Relaxed structures: Fm-3m CsH(110) on P31c Si3N4(10-10)

3 cells of CsH(110) on 2 of Si3N4(10-10), with [1-1-2] along [1-210]; the film is strained by +2.6% and +0.1% in the plane and −1.0% along its normal. The learned potential PET-MAD placed the film on the substrate, for up to three pairs of terminations. DFT then relaxed up to 6 Å on each side of the interface, with the rest of the substrate held and the rest of the film rigid, and the same atoms of each slab alone.

The interface (27 Cs, 27 H, 96 N and 72 Si atoms), relaxed in r2SCAN+rVV10:
222
Lattice="0 7.7442 0 -11.2272 0 0 0 0 51.2" pbc="T T F"
Si -5.657 0.753 6.598
Si -0.044 0.753 6.598
N -9.63 1.053 6.74
N -4.016 1.053 6.74
N -9.039 3.832 6.875
N -3.425 3.832 6.875
N -6.952 1.631 7.07
N -1.338 1.631 7.07
N -11.148 6.882 7.089
N -5.534 6.882 7.089
Si -8.588 2.337 7.222
Si -2.974 2.337 7.222
N -8.276 6.314 7.446
N -2.663 6.314 7.446
Si -9.547 7.311 7.7
Si -3.933 7.311 7.7
Si -8.569 4.718 8.19
Si -2.955 4.718 8.19
Si -6.773 6.425 8.209
Si -1.159 6.425 8.209
Si -6.821 1.581 8.888
Si -1.208 1.581 8.888
N -6.881 4.861 8.885
N -1.267 4.861 8.885
N -8.334 2.305 9.039
N -2.721 2.305 9.039
N -11.06 2.429 9.377
N -5.447 2.429 9.377
N -9.642 7.73 9.37
N -6.766 7.704 9.383
N -4.028 7.73 9.37
N -1.152 7.704 9.383
N -9.76 4.974 9.503
N -4.146 4.974 9.503
Si -5.645 4.106 9.815
Si -0.031 4.106 9.815
Si -9.627 1.611 9.901
Si -4.014 1.611 9.901
Si -9.611 6.413 10.453
Si -3.997 6.413 10.453
Si -6.785 7.4 11.056
Si -1.172 7.4 11.056
N -5.929 3.872 11.547
N -0.316 3.872 11.547
N -11.004 6.506 11.475
N -8.209 6.502 11.452
N -5.39 6.506 11.475
N -2.595 6.502 11.452
N -9.697 1.687 11.622
N -4.083 1.687 11.622
N -6.89 1.158 11.927
N -1.277 1.158 11.927
Si -5.615 2.301 12.198
Si -0.001 2.301 12.198
Si -5.615 5.221 12.582
Si -0.001 5.221 12.582
Si -8.422 1.349 12.747
Si -2.808 1.349 12.747
Si -8.422 6.173 13.131
Si -2.808 6.173 13.131
N -9.697 5.03 13.402
N -4.083 5.03 13.402
N -6.89 5.559 13.707
N -1.277 5.559 13.707
N -8.736 0 13.782
N -3.123 0 13.782
N -8.203 2.628 13.905
N -2.589 2.628 13.905
N -11.009 2.664 13.884
N -5.396 2.664 13.884
Si -9.587 3.558 14.318
Si -3.973 3.558 14.318
Si -6.78 2.557 14.896
Si -1.166 2.557 14.896
Si -6.78 5.501 15.44
Si -1.166 5.501 15.44
Si -8.422 0.222 15.468
Si -2.808 0.222 15.468
N -6.89 1.028 15.713
N -1.277 1.028 15.713
N -9.584 3.872 16.018
N -6.777 3.872 16.018
N -3.97 3.872 16.018
N -1.163 3.872 16.018
N -11.009 6.324 16.039
N -8.203 6.324 15.997
N -5.396 6.324 16.039
N -2.589 6.324 15.997
N -9.697 1.028 16.323
N -4.083 1.028 16.323
Si -5.615 0.222 16.567
Si -0.001 0.222 16.567
Si -9.587 5.501 16.596
Si -3.973 5.501 16.596
Si -9.587 2.557 17.139
Si -3.973 2.557 17.139
Si -6.78 3.558 17.717
Si -1.166 3.558 17.717
N -11.009 2.628 18.131
N -5.396 2.628 18.131
N -8.203 2.664 18.152
N -2.589 2.664 18.152
N -5.929 0 18.253
N -0.316 0 18.253
N -9.697 5.559 18.329
N -4.083 5.559 18.329
N -6.89 5.03 18.634
N -1.277 5.03 18.634
Si -5.615 6.173 18.904
Si -0.001 6.173 18.904
Si -5.615 1.349 19.288
Si -0.001 1.349 19.288
Si -8.422 5.221 19.454
Si -2.808 5.221 19.454
Si -8.422 2.301 19.838
Si -2.808 2.301 19.838
N -9.697 1.158 20.108
N -4.083 1.158 20.108
N -6.866 1.734 20.42
N -1.284 1.675 20.4
N -8.698 3.884 20.522
N -3.125 3.878 20.51
N -11.009 6.517 20.591
N -8.197 6.502 20.585
N -5.391 6.506 20.586
N -2.572 6.495 20.602
Si -9.589 7.416 21.013
Si -3.964 7.409 20.99
Si -6.791 6.425 21.585
Si -1.16 6.425 21.625
Si -1.159 1.635 22.13
Si -6.805 1.66 22.146
Si -8.412 4.123 22.231
Si -2.821 4.111 22.215
N -1.291 4.925 22.493
N -6.822 0.023 22.636
N -6.92 4.99 22.579
N -1.165 0.013 22.73
N -11.019 2.495 22.684
N -8.219 2.465 22.724
N -2.595 2.452 22.677
N -9.604 7.737 22.687
N -3.936 7.732 22.661
N -5.494 2.346 23.027
N -9.681 4.888 23.14
Si -9.641 1.629 23.209
Si -3.949 1.599 23.215
N -4.024 4.894 23.178
Si -0.031 4.101 23.42
Si -5.687 4.709 23.842
Si -3.924 6.481 23.846
Si -9.683 6.459 23.896
Si -6.78 7.349 24.285
Si -1.083 7.381 24.439
N -5.475 6.341 24.572
Si -5.746 2.272 24.812
N -11.004 6.513 24.898
N -8.305 6.827 24.931
N -9.716 1.613 24.973
N -4.116 1.612 24.981
N -0.36 3.751 25.025
N -2.718 6.892 25.002
N -6.841 1.042 25.314
N -6.041 3.83 25.263
N -1.257 1.073 25.471
Si -0.017 2.252 25.596
Si -8.509 0.65 25.683
Si -2.899 0.726 25.736
Cs -8.75 4.256 26.437
H -10.955 2.365 27.089
H -8.741 0.617 27.162
H -3.223 0.681 27.215
Cs -1.204 5.258 27.183
Cs -5.549 6.648 27.468
Cs -4.777 3.088 28.327
Cs -1.069 1.099 29.188
H -6.691 1.151 29.331
H -3.2 6.328 29.318
H -10.413 4.21 29.401
Cs -8.78 6.712 29.545
H -2.996 2.463 31.068
H -6.778 5.192 31.152
Cs -8.591 2.671 31.259
H -10.602 0.058 31.449
Cs -1.319 5.074 31.377
Cs -4.874 7.691 31.432
H -6.813 1.276 33.542
Cs -1.2 1.276 33.542
H -10.555 3.857 33.542
Cs -4.942 3.857 33.542
Cs -8.684 6.438 33.542
H -3.071 6.438 33.542
Cs -8.684 2.566 35.753
H -3.071 2.566 35.753
H -6.813 5.148 35.753
Cs -1.2 5.148 35.753
H -10.555 7.729 35.753
Cs -4.942 7.729 35.753
H -6.813 1.276 37.965
Cs -1.2 1.276 37.965
H -10.555 3.857 37.965
Cs -4.942 3.857 37.965
Cs -8.684 6.438 37.965
H -3.071 6.438 37.965
Cs -8.684 2.566 40.176
H -3.071 2.566 40.176
H -6.813 5.148 40.176
Cs -1.2 5.148 40.176
H -10.555 7.729 40.176
Cs -4.942 7.729 40.176
Cs -1.19 1.283 42.392
Cs -4.933 3.865 42.392
Cs -8.675 6.446 42.392
H -6.816 1.276 42.526
H -10.558 3.858 42.526
H -3.074 6.439 42.526
H -3.075 2.561 44.402
H -6.818 5.142 44.402
H -10.56 7.723 44.402
Cs -8.686 2.566 44.599
Cs -1.201 5.147 44.599
Cs -4.944 7.729 44.599

The strained slab of Fm-3m CsH(110) alone (27 Cs and 27 H atoms), relaxed in r2SCAN+rVV10:
54
Lattice="0 7.7442 0 -11.2272 0 0 0 0 30.72" pbc="T T F"
Cs -4.937 0.004 6.582
Cs -8.679 2.585 6.582
Cs -1.194 5.167 6.582
H -10.55 0.003 6.713
H -3.066 2.584 6.713
H -6.808 5.166 6.713
H -6.808 1.294 8.609
H -10.55 3.876 8.609
H -3.065 6.457 8.609
Cs -1.193 1.295 8.747
Cs -4.935 3.876 8.747
Cs -8.678 6.458 8.747
Cs -4.934 0.005 10.945
Cs -8.677 2.587 10.945
Cs -1.192 5.168 10.945
H -10.549 0.004 11.004
H -3.064 2.586 11.004
H -6.806 5.167 11.004
H -6.804 1.297 13.152
Cs -1.19 1.297 13.152
H -10.546 3.878 13.152
Cs -4.933 3.878 13.152
Cs -8.675 6.46 13.152
H -3.061 6.46 13.152
H -10.546 0.006 15.363
Cs -4.933 0.006 15.363
Cs -8.675 2.588 15.363
H -3.061 2.588 15.363
H -6.804 5.169 15.363
Cs -1.19 5.169 15.363
H -6.804 1.297 17.574
Cs -1.19 1.297 17.574
H -10.546 3.878 17.574
Cs -4.933 3.878 17.574
Cs -8.675 6.46 17.574
H -3.061 6.46 17.574
H -10.546 0.006 19.785
Cs -4.933 0.006 19.785
Cs -8.675 2.588 19.785
H -3.061 2.588 19.785
H -6.804 5.169 19.785
Cs -1.19 5.169 19.785
Cs -1.181 1.305 22.002
Cs -4.923 3.886 22.002
Cs -8.666 6.468 22.002
H -6.807 1.298 22.136
H -10.549 3.879 22.136
H -3.064 6.461 22.136
H -10.551 0.001 24.011
H -3.066 2.582 24.011
H -6.809 5.164 24.011
Cs -4.935 0.006 24.208
Cs -8.677 2.587 24.208
Cs -1.192 5.169 24.208
